Relaxed structures: amorphous Si50K30P20 oxide

A learned potential made each cell by melting and quenching, and DFT then relaxed it at 0 K.

A cell of the glass, with its volume free (K11O61P7Si19), relaxed in r2SCAN+rVV10:
98
Lattice="11.4621 0 0 0 11.4621 0 0 0 11.4621" pbc="T T T"
O 5.616 1.421 0.028
O 10.726 8.056 0.036
O 2.263 3.968 0.064
O 3.71 5.904 0.247
O 5.732 7.534 0.324
O 4.232 10.462 0.372
O 10.312 3.402 0.475
Si 5.282 5.915 0.634
Si 5.313 0.005 0.845
Si 9.633 2.011 0.813
O 8.024 2.085 0.767
Si 1.831 2.645 0.833
O 0.529 10.853 0.762
O 1.407 6.695 0.918
O 6.859 10.84 1.019
O 10.276 5.869 1.173
Si 11.339 7.132 1.346
O 3.083 1.741 1.408
O 5.716 5.521 2.095
O 0.997 2.99 2.166
O 10.104 1.688 2.347
O 4.935 0.545 2.408
K 4.017 8.529 2.387
K 8.101 6.855 2.518
P 3.416 0.849 2.648
O 11.267 7.934 2.67
K 10.104 10.245 2.929
K 6.093 3.058 3.041
O 2.573 11.164 2.986
Si 11.175 2.67 3.061
O 10.517 4.038 3.563
O 3.465 1.921 3.803
O 0.288 1.89 4.358
O 8.789 8.464 4.552
K 1.365 8.805 4.649
O 9.75 6.161 4.718
Si 10.746 4.918 4.909
O 7.537 2.184 5.107
O 0.846 5.296 5.12
O 4.285 8.369 5.08
O 11.328 11.007 5.226
Si 3.1 1.907 5.391
O 3.396 5.85 5.376
P 0.408 0.875 5.511
P 9.468 7.581 5.578
O 2.488 3.339 5.731
O 1.949 0.804 5.775
K 7.549 4.786 5.836
Si 2.206 4.918 5.915
Si 4.159 7.16 6.054
O 10.824 8.012 6.087
O 4.39 1.447 6.197
O 10.277 4.012 6.163
K 6.756 9.247 6.215
O 8.217 11.446 6.255
P 7.79 1.403 6.355
O 5.428 3.659 6.689
O 5.609 6.609 6.68
O 8.537 7.125 6.68
O 11.285 1.58 6.752
O 6.517 1.434 7.343
O 8.797 2.209 7.285
P 5.193 2.327 7.311
Si 10.293 2.846 7.328
O 3.245 7.429 7.45
O 2.018 5.132 7.529
K 10.248 10.389 7.602
Si 5.828 6.087 8.211
K 10.714 6.187 8.253
Si 2.974 6.138 8.421
O 7.122 5.142 8.496
O 4.477 2.191 8.594
O 10.816 3.356 8.685
O 4.416 5.459 8.72
K 1.85 2.501 8.855
O 6.148 7.4 9.117
O 9.759 8.557 9.263
O 0.424 11.309 9.698
O 2.228 6.465 9.792
O 7.264 3.016 9.922
Si 7.469 4.613 10.007
O 7.71 0.454 10.203
O 6.733 9.527 10.218
O 9 5.026 10.406
Si 6.646 7.948 10.531
O 0.323 5.23 10.649
P 9.501 8.491 10.703
K 2.228 9.319 10.662
Si 7.078 1.783 10.902
O 6.339 5.195 11.003
O 8.23 7.587 11.026
P 0.226 0.308 11.1
Si 7.612 10.564 11.065
O 1.066 1.678 11.249
O 10.198 0.874 11.279
Si 10.374 4.884 11.313
Si 2.04 5.635 11.261
O 9.07 9.865 11.37

A cell of the glass, with its volume free (K12O64P8Si19), relaxed in r2SCAN+rVV10:
103
Lattice="11.8309 0 0 0 11.8309 0 0 0 11.8309" pbc="T T T"
Si 3.292 5.373 0.372
O 4.653 6.314 0.517
O 1.974 6.459 0.458
O 8.027 1.733 0.833
K 6.505 11.412 0.918
O 11.36 9.942 1.101
O 7.063 3.77 1.182
O 0.153 4.805 1.437
O 9.523 3.861 1.712
O 1.91 11.002 1.765
O 4.101 0.377 1.874
O 2.857 4.799 1.902
Si 1.462 5.715 1.851
O 11.639 0.745 2.047
O 11.306 7.567 2.048
Si 8.313 2.802 2.116
Si 0.282 11 2.057
O 9.115 9.258 2.322
K 4.694 2.893 2.351
Si 10.851 4.334 2.5
Si 10.75 9.041 2.619
O 6.414 9.367 2.682
P 3.153 11.396 2.7
K 7.095 6.11 2.754
O 9.259 1.639 2.955
O 3.817 9.959 2.96
Si 10.828 1.54 3.21
O 11.46 3.041 3.295
O 1.194 6.364 3.295
Si 7.943 9.248 3.445
O 11.604 10.305 3.421
O 7.424 3.173 3.502
O 10.459 5.527 3.494
Si 11.445 6.871 3.677
Si 5.159 9.442 3.719
O 2.666 0.139 3.982
O 8.031 10.784 4.101
O 10.67 8.225 4.159
O 4.813 7.997 4.345
O 7.796 8.062 4.455
O 11.205 0.904 4.66
K 1.856 2.462 4.887
O 4.29 3.164 4.893
O 5.533 10.525 4.914
O 6.69 1.087 4.983
Si 7.356 2.561 4.995
O 5.191 5.501 5.005
Si 6.943 11.322 5.149
O 11.787 6.516 5.393
Si 4.659 6.951 5.553
O 8.792 2.525 5.746
P 4.996 4.104 5.799
O 6.516 3.611 5.93
O 3.05 6.841 5.878
P 11.354 0.539 6.148
O 0.836 4.283 6.381
O 10.162 11.395 6.431
O 0.86 0.116 6.53
P 0.258 5.622 6.546
K 9.375 8.001 6.51
K 3.217 10.994 6.637
O 7.503 11.047 6.652
O 10.985 1.865 6.936
O 5.463 7.357 6.892
O 1.852 8.854 6.868
P 2.362 7.512 7.14
Si 9.444 2.341 7.204
O 4.508 4.379 7.173
O 10.715 5.607 7.349
Si 8.851 11.407 7.448
O 1.177 6.49 7.521
O 8.751 1.104 8.008
O 9.359 3.673 8.086
O 3.327 7.275 8.287
Si 5.137 7.808 8.442
O 9.121 10.217 8.481
O 4.589 9.358 8.625
P 10.229 4.877 8.718
K 2.431 4.467 8.791
K 6.744 4.783 8.826
O 6.83 8.205 8.836
O 9.271 5.814 9.341
O 11.384 4.312 9.458
O 5.094 6.715 9.733
O 11.028 9.115 9.751
P 9.888 10.05 9.914
Si 4.592 10.024 10.134
Si 7.176 8.877 10.268
O 3.592 11.194 10.308
O 6.235 10.223 10.436
O 10.061 11.408 10.47
O 7.696 3.165 10.576
O 8.718 9.225 10.646
K 10.164 2.095 10.898
O 3.35 4.268 11.115
K 1.522 9.315 11.126
Si 5.145 7.365 11.231
O 4.24 8.729 11.171
K 3.229 1.584 11.379
K 10.507 7.023 11.42
O 6.7 7.834 11.472
O 5.688 2.045 11.73
P 7.012 2.716 11.818

A cell of the glass, with its volume free (K11O61P7Si19), relaxed in r2SCAN+rVV10:
98
Lattice="11.5868 0 0 0 11.5868 0 0 0 11.5868" pbc="T T T"
K 5.171 8.777 0.001
Si 1.54 9.822 0.213
O 9.244 3.47 0.546
K 2.208 6.447 0.626
Si 8.003 4.502 0.678
O 10.616 1.191 0.921
Si 1.737 2.729 0.991
O 2.678 9.153 1.019
O 0.254 3.464 1.136
O 10.991 6.48 1.101
O 0.341 10.5 1.12
O 8.506 5.959 1.162
O 9.216 8.33 1.183
O 6.698 0.875 1.419
Si 10.415 2.772 1.363
P 9.671 6.968 1.553
O 1.561 1.213 1.699
O 6.884 3.94 1.69
Si 0.185 0.372 1.77
K 4.135 11.391 1.964
O 2.606 3.552 2.11
K 8.442 10.592 2.186
O 6.068 9.587 2.276
O 10.018 2.722 2.945
Si 6.416 3.737 3.211
O 9.646 6.82 3.192
O 11.236 0.391 3.332
O 4.806 7.433 3.289
O 4.828 3.735 3.384
Si 3.259 4.053 3.478
Si 5.923 8.593 3.455
O 2.984 5.63 3.677
O 7.386 7.775 3.697
O 6.947 2.372 3.857
Si 10.315 1.549 4.024
O 7.06 4.973 4.041
P 8.784 7.604 4.269
Si 3.707 6.955 4.406
O 8.949 0.821 4.497
O 4.08 11.207 4.495
O 6.579 11.464 4.666
O 2.613 3.338 4.841
O 9.472 8.813 4.753
Si 7.411 1.23 4.856
O 2.598 7.942 4.873
K 0.468 6.56 4.954
O 5.655 9.254 4.969
O 10.959 2.283 5.33
P 5.271 10.774 5.276
Si 7.824 5.119 5.44
O 8.696 6.519 5.405
O 8.827 3.865 5.578
O 4.676 6.387 5.622
K 2.387 10.063 6.175
Si 10.102 3.234 6.339
O 7.295 1.706 6.388
Si 2.884 3.806 6.363
O 4.485 3.95 6.599
O 10.993 4.52 6.743
O 6.799 5.212 6.661
O 2.177 5.243 6.833
Si 5.195 5.422 6.78
O 5.19 10.934 6.756
K 10.195 9.478 7.213
O 9.594 2.282 7.563
O 11.197 6.905 7.56
O 2.199 3.064 7.71
Si 8.016 1.867 7.809
P 10.784 5.54 8.007
K 5.439 8.775 8.126
O 4.923 6.075 8.23
Si 1.85 4.61 8.347
O 0.813 10.451 8.358
O 7.909 0.452 8.576
O 7.308 3.048 8.612
O 9.475 5.358 8.655
O 0.353 4.872 8.911
O 2.973 9.243 8.904
O 7.621 9.668 9.374
P 1.711 9.854 9.398
K 3.792 1.338 9.502
O 2.813 5.14 9.484
O 9.841 10.847 9.639
P 8.354 10.939 9.641
K 0.055 1.265 9.665
O 5.079 3.949 9.696
Si 4.414 5.471 9.695
Si 6.57 3.443 9.986
K 9.9 7.947 10.18
O 0.927 8.911 10.482
O 1.999 10.946 10.581
O 6.476 2.067 10.824
O 7.372 4.584 10.79
O 4.639 6.4 10.912
O 7.913 0.024 11.026
O 5.372 11.453 11.042
O 2.218 2.623 11.104
P 6.517 0.671 11.555

A cell of the glass, with its volume free (K12O64P8Si19), relaxed in r2SCAN+rVV10:
103
Lattice="11.6196 0 0 0 11.6196 0 0 0 11.6196" pbc="T T T"
O 1.47 0.16 0.159
O 4.357 2.371 0.188
O 6.877 7.623 0.165
Si 4.828 0.772 0.271
O 2.272 6.475 0.405
O 2.051 9.258 0.539
O 10.098 2.32 0.632
K 0.508 4.156 0.564
P 6.299 6.302 0.734
O 6.354 0.716 0.78
O 10.107 5.997 0.896
O 4.821 6.706 1.023
O 3.29 4.437 1.051
Si 1.723 7.825 1.154
O 3.801 0.138 1.35
O 0.124 7.862 1.425
O 8.416 11.114 1.394
O 2.268 2.232 1.526
P 3.645 2.995 1.467
Si 2.198 0.518 1.579
Si 3.404 6.091 1.676
P 6.996 11.255 1.772
P 10.474 7.032 1.907
O 6.102 10.09 1.892
K 10.758 10.455 1.999
Si 9.61 2.652 2.068
O 8.165 3.509 2.105
O 7.03 6.051 2.1
O 2.657 7.48 2.46
O 9.496 7.979 2.468
O 4.43 2.835 2.702
O 10.685 3.617 2.896
O 1.623 11.564 2.906
Si 7.585 4.745 2.965
O 9.444 1.402 3.131
O 3.996 5.555 3.107
O 6.91 0.478 3.182
O 11.183 6.232 3.151
K 4.847 8.704 3.502
Si 10.438 4.932 3.767
O 6.334 4.331 3.9
O 8.831 5.253 3.894
Si 8.203 0.953 4.028
Si 4.933 5.051 4.27
K 3.905 0.907 4.407
K 1.451 9.399 4.509
O 10.53 9.86 4.583
O 7.82 2.182 5.031
O 5.444 6.444 5.023
O 8.583 11.36 5.047
O 11.033 4.805 5.269
O 3.995 4.263 5.354
K 9.615 7.489 5.409
O 3.814 10.202 5.554
P 9.789 10.538 5.657
O 2.334 6.377 5.969
O 10.798 0.078 6.213
O 11.122 2.462 6.463
Si 8.101 2.63 6.545
Si 3.219 5.123 6.507
Si 10.641 4.041 6.62
Si 5.504 6.814 6.594
O 0.232 7.962 6.643
O 9.01 3.958 6.715
O 5.305 8.385 6.79
O 9.228 9.796 6.816
Si 4.004 9.43 6.906
O 7.028 6.423 7.112
Si 1.607 7.395 7.109
P 10.575 1.224 7.248
O 6.658 2.783 7.239
O 9.001 1.435 7.294
O 2.268 4.166 7.393
O 4.445 5.844 7.372
O 2.751 8.534 7.415
O 11.301 4.674 7.912
K 7.11 10.974 7.907
O 4.469 10.398 8.174
Si 1.213 4.833 8.529
O 1.554 6.438 8.473
O 11.171 1.014 8.564
P 7.29 6.111 8.634
P 6.302 3.108 8.785
O 6.709 4.685 8.843
O 4.838 3.023 8.926
O 8.703 6.229 9
K 10.285 8.442 8.992
K 2.394 1.747 9.344
O 6.294 7.064 9.358
O 7.266 2.357 9.621
Si 4.163 10.292 9.773
O 1.437 4.107 9.883
O 7.621 9.411 9.857
O 2.558 10.291 9.905
K 3.955 5.33 10.081
O 4.689 0.086 10.43
Si 6.523 8.436 10.362
O 4.979 9.031 10.41
O 11.526 9.969 10.632
K 9.472 0.217 10.696
K 8.854 4.208 10.872
Si 1.37 10.288 11.05
O 6.391 5.113 11.491

A cell of the glass, with its volume free (K12O64P8Si19), relaxed in r2SCAN+rVV10:
103
Lattice="11.8497 0 0 0 11.8497 0 0 0 11.8497" pbc="T T T"
K 6.906 1.384 0.073
O 2 4.944 0.092
O 2.67 8.818 0.076
O 7.882 10.741 0.113
O 0.425 9.477 0.234
Si 10.683 9.504 0.159
K 1.406 2.307 0.327
O 10.175 7.953 0.312
P 3.658 11.66 0.295
Si 4.22 8.919 0.471
O 8.385 6.11 0.938
O 4.591 10.466 0.854
K 5.883 5.557 1.185
K 0.8 7.034 1.244
O 2.584 0.093 1.294
Si 9.069 7.425 1.441
O 10.082 10.348 1.401
K 9.565 3.746 1.456
Si 8.437 10.316 1.645
O 7.035 3.313 1.669
O 4.501 7.967 1.821
O 8.081 8.694 1.798
O 3.051 6.145 2.715
O 10.045 7.228 2.772
O 5.896 1.194 2.937
O 7.996 11.18 2.86
Si 6.545 2.757 3.024
P 3.666 7.578 3.045
O 11.189 3.192 3.483
O 2.621 8.507 3.468
O 0.694 5.353 3.606
O 5.241 3.58 3.659
K 2.052 11.025 3.693
O 2.657 3.717 3.794
Si 2.273 5.279 3.906
O 4.785 7.216 4.1
O 4.923 10.962 4.138
P 5.225 0.541 4.179
O 7.649 2.68 4.213
K 10.048 0.456 4.299
O 3.852 1.371 4.296
Si 10.17 6.938 4.347
Si 3.944 3.001 4.434
P 11.506 4.324 4.388
O 10.26 5.297 4.496
K 7.053 9.441 4.584
O 11.746 10.398 4.933
O 11.476 7.663 5.003
O 8.87 7.394 5.206
O 2.83 5.958 5.289
O 6.051 1.003 5.432
Si 4.257 6.711 5.597
Si 7.355 2.076 5.715
O 0.216 4.094 5.747
Si 11.522 9.14 5.819
O 4.06 3.344 6.006
O 5.313 5.668 6.219
O 8.602 1.466 6.384
O 4.119 8.073 6.399
O 6.653 3.339 6.56
Si 5.27 4.124 6.75
O 10.152 9.082 6.715
Si 9.146 7.793 6.825
O 0.845 8.907 6.997
O 7.733 8.532 7.21
K 9.795 3.659 7.261
K 0.575 6.167 7.53
O 9.619 6.566 7.691
Si 4.213 8.887 7.803
O 3.062 10.018 7.805
O 5.591 9.718 7.962
Si 1.474 9.834 8.143
O 0.828 11.351 8.19
O 4.79 4.16 8.296
Si 6.966 9.024 8.535
O 4.099 7.748 8.934
K 4.218 0.899 8.989
O 11.071 1.045 9.247
P 0.676 0.458 9.444
O 2.118 5.453 9.427
O 6.603 7.715 9.393
O 7.737 10.18 9.355
O 1.689 1.533 9.456
O 1.392 9.183 9.617
O 9.498 2.959 9.747
P 5.249 4.167 9.792
O 5.825 5.594 10.04
O 6.198 3.091 10.078
K 8.649 5.786 10.066
Si 5.121 7.202 10.11
O 8.841 0.564 10.169
P 9.991 1.671 10.299
Si 8.636 10.821 10.522
O 3.91 4.037 10.588
O 10.061 10.061 10.605
P 2.795 5.298 10.73
O 0.65 11.412 10.683
O 3.018 10.96 10.855
O 3.811 6.447 11.056
Si 1.652 9.936 11.069
O 5.317 8.319 11.322
O 4.483 0.936 11.643
O 10.558 1.69 11.678

A cell of the glass, with its volume free (K11O61P7Si19), relaxed in r2SCAN+rVV10:
98
Lattice="11.4821 0 0 0 11.4821 0 0 0 11.4821" pbc="T T T"
O 6.453 1.782 0.244
O 7.637 9.554 0.165
O 3.443 10.808 0.167
P 6.741 3.244 0.335
Si 10.761 4.626 0.42
O 9.519 7.907 0.392
O 2.276 6.567 0.491
P 10.593 0.258 0.709
O 5.693 4.188 0.759
Si 1.907 8.093 0.811
O 9.964 10.244 0.798
O 2.663 3.872 0.894
O 6.304 7.346 1.004
O 9.296 1.053 1.222
O 8.018 3.396 1.316
Si 6.64 8.818 1.328
O 10.62 3.323 1.41
O 10.682 5.86 1.447
K 4.18 1.988 1.547
O 0.437 8.209 1.502
O 5.433 9.873 1.512
Si 10.512 7.437 1.634
O 0.218 0.334 1.689
Si 3.844 10.188 1.673
O 3.02 8.757 1.782
Si 9.266 2.54 1.893
K 4.455 5.984 2.252
O 7.534 9.08 2.696
O 3.548 11.194 2.827
O 9.793 7.755 3.034
K 1.546 3.536 3.205
K 6.245 -0.001 3.44
O 9.171 2.354 3.496
O 4.249 3.695 3.489
O 2.051 6.258 3.458
Si 8.342 8.107 3.684
K 1.109 10.208 3.749
O 7.468 6.767 3.966
O 6.502 4.376 4.426
P 5.211 3.433 4.586
O 5.643 2.047 4.85
Si 9.402 1.633 4.933
O 10.914 1.008 4.966
Si 1.789 6.318 4.986
O 8.591 8.902 5.049
Si 7.07 5.731 5.129
O 8.256 0.494 5.19
O 1.087 4.902 5.524
O 0.826 7.514 5.543
O 4.529 4.011 5.931
O 3.203 6.415 5.913
O 6.174 10.756 5.947
O 5.83 6.302 6.044
O 9.292 2.708 6.143
O 8.351 5.487 6.07
O 1.367 2.402 6.193
Si 0.501 0.968 6.256
O 1.431 11.207 6.305
Si 4.447 5.563 6.434
P 7.363 0.003 6.467
Si 8.945 9.027 6.619
Si 1.052 3.895 6.757
O 10.542 9.004 6.786
Si 0.106 7.723 7.023
K 4.319 1.155 7.06
K 3.169 9.207 7.142
O 8.377 10.449 7.157
O 10.524 6.461 7.257
O 7.16 1.098 7.447
Si 8.936 6.277 7.372
O 8.266 7.768 7.412
O 10.942 1.231 7.559
Si 10.081 2.622 7.56
O 11.151 3.84 7.583
O 2.143 4.411 7.849
O 4.398 5.344 8.076
O 1.139 7.987 8.151
O 8.4 5.433 8.657
P 3.373 4.366 8.785
O 9.158 2.858 8.861
K 0.145 10.347 8.861
O 3.835 2.992 9.028
O 2.667 10.826 9.311
Si 8.626 4.179 9.65
K 7.844 0.472 9.869
O 9.389 9.51 9.888
O 3.018 5.183 10.032
O 4.249 8.952 10.046
K 5.691 6.662 10.175
O 7.249 3.745 10.373
P 3.136 9.883 10.375
K 1.86 1.591 10.679
O 10.827 0.621 10.767
O 9.598 4.656 10.816
O 1.875 9.038 10.942
O 0.624 4.689 11.026
P 9.129 9.307 11.312
Si 2.169 5.026 11.463
